Relaxed structures: Ge/Zn0.25Cd0.25Mg0.5S on GaAs(110)

Each layer is strained to the substrate's lattice, and an alloy is one quasirandom cell.

Bulk Zn0.25Cd0.25Mg0.5S, strained in its (110) plane (4 Cd, 8 Mg, 16 S and 4 Zn atoms), relaxed in r2SCAN+rVV10:
32
Lattice="7.9917 0 0 0 11.302 0 0 0 7.9477" pbc="T T T"
Mg 3.997 0.027 1.021
Zn 7.977 0.004 1.039
Zn 7.987 5.649 1.027
Zn 3.994 5.658 1.03
S 1.946 9.972 1.009
S 5.995 4.347 1.101
S 1.994 4.382 1.068
S 6.037 9.991 1.072
S 7.937 1.441 2.918
Mg 1.995 2.811 2.938
Zn 6.014 2.83 2.924
S 3.995 7.045 2.929
S 0.006 7.089 2.864
Mg 5.994 8.449 2.95
Mg 2.003 8.473 2.937
S 4.06 1.495 2.956
S 5.948 4.167 4.849
Mg 4.01 -0.001 4.906
S 2.046 4.2 4.91
Mg 3.997 5.624 4.939
Cd 7.984 5.648 4.937
S 2.009 9.87 4.944
S 5.994 9.886 4.906
Mg 7.991 11.283 4.93
S 3.997 1.319 6.941
S 7.988 1.268 7.017
Cd 1.982 2.833 7.021
Cd 6.008 2.841 7.005
S 3.933 6.961 7.014
Mg 1.997 8.501 6.985
Cd 5.981 8.464 7.007
S 0.055 7.006 7.069

A superlattice of the two layers (8 Cd, 64 Ge, 16 Mg, 32 S and 8 Zn atoms), relaxed in r2SCAN:
128
Lattice="7.9917 0 0 0 11.302 0 0 0 31.8827" pbc="T T T"
Ge 2.009 9.947 0.939
Ge 1.997 4.383 1.042
Ge 6.002 4.399 1.012
Ge 0.036 0.076 1.101
Ge 3.968 0.083 1.128
Ge 0.011 5.785 1.128
Ge 3.992 5.775 1.102
Ge 5.992 10.043 1.065
Ge 0.008 1.666 2.992
Ge 3.994 1.674 3.005
Ge 0.011 7.331 3.037
Ge 3.992 7.33 3.017
Ge 1.999 3.083 3.09
Ge 5.999 3.078 3.057
Ge 2.001 8.746 3.055
Ge 5.998 8.724 3.093
Ge 0.002 0.244 5.006
Ge 4 0.246 5.01
Ge 0.001 5.885 5.022
Ge 4 5.884 5.011
Ge 1.999 4.479 5.08
Ge 5.998 4.47 5.062
Ge 2.002 10.135 5.058
Ge 5.995 10.133 5.077
Ge 0.001 1.654 7.016
Ge 3.998 1.657 7.016
Ge 0 7.306 7.019
Ge 3.999 7.304 7.016
Ge 1.999 3.066 7.067
Ge 5.996 3.067 7.062
Ge 2 8.718 7.052
Ge 5.995 8.719 7.066
Ge 0 0.239 9.017
Ge 3.996 0.241 9.01
Ge 0 5.892 9.018
Ge 3.996 5.89 9.02
Ge 1.997 4.478 9.061
Ge 5.995 4.475 9.064
Ge 2 10.13 9.051
Ge 5.992 10.133 9.056
Ge 0 1.64 11.021
Ge 3.993 1.635 11.013
Ge 3.995 7.302 11.018
Ge 7.99 7.314 11.004
Ge 2 3.053 11.052
Ge 5.99 3.051 11.065
Ge 2 8.718 11.054
Ge 5.989 8.72 11.054
Ge 0.002 0.246 13.031
Ge 3.991 0.264 13.034
Ge 1.991 4.494 13.033
Ge 3.993 5.904 13.021
Ge 7.99 5.905 12.987
Ge 5.997 4.493 13.056
Ge 2.001 10.129 13.065
Ge 5.988 10.141 13.054
Ge 1.997 2.952 14.936
Ge 6.004 8.561 14.941
Ge 5.986 2.94 14.964
Ge 1.985 8.553 14.97
Ge 0 1.535 15.103
Ge 3.986 1.546 15.108
Ge 7.981 7.128 15.086
Ge 4.003 7.15 15.123
S 1.997 4.199 16.944
Zn 7.968 5.547 16.91
Zn 7.974 11.278 16.939
S 5.992 4.127 17.026
Zn 4.016 5.565 16.952
S 1.92 9.804 16.989
S 6.071 9.79 16.959
Mg 4.008 11.142 17.032
Mg 1.994 2.588 18.833
S 7.936 1.234 18.949
Zn 6 2.586 18.876
S 0.002 6.851 18.866
Mg 1.992 8.223 18.899
Mg 5.999 8.209 18.863
S 4.047 1.258 18.993
S 3.994 6.834 18.951
S 2.061 3.974 20.811
S 5.939 3.95 20.781
S 5.988 9.665 20.806
Mg 4 5.406 20.922
Cd 7.991 5.402 20.926
S 1.996 9.63 20.895
Mg 7.987 11.049 20.903
Mg 3.992 11.058 20.915
S 3.993 1.075 22.933
Cd 1.986 2.601 22.921
Cd 6 2.601 22.924
Mg 1.992 8.247 22.932
Cd 5.981 8.239 22.905
S 7.989 1.041 22.966
S 3.933 6.736 22.976
S 0.049 6.774 23.039
S 1.99 4.145 24.927
Zn 3.989 5.421 24.928
Zn 7.979 5.411 24.941
S 1.944 9.729 24.88
S 6.042 9.751 24.929
Zn 7.982 11.071 24.924
S 5.987 4.108 24.969
Mg 3.996 11.07 24.95
S 7.94 1.212 26.793
Mg 1.994 2.579 26.789
Zn 6.002 2.582 26.782
S 0.003 6.843 26.786
S 3.992 6.819 26.818
Mg 1.995 8.231 26.792
Mg 5.996 8.211 26.798
S 4.048 1.249 26.876
S 5.944 3.914 28.687
S 5.991 9.678 28.718
S 2.067 3.961 28.752
Mg 4.016 5.372 28.799
S 2.003 9.667 28.761
Mg 4.01 11.068 28.836
Mg 7.98 11.058 28.793
Cd 7.986 5.366 28.851
S 3.971 6.808 30.843
Mg 2.024 8.314 30.791
S 0.001 1.118 30.867
S 4.003 1.117 30.905
S 0.032 6.882 30.928
Cd 2.002 2.738 30.981
Cd 5.998 2.745 30.954
Cd 5.968 8.46 30.96
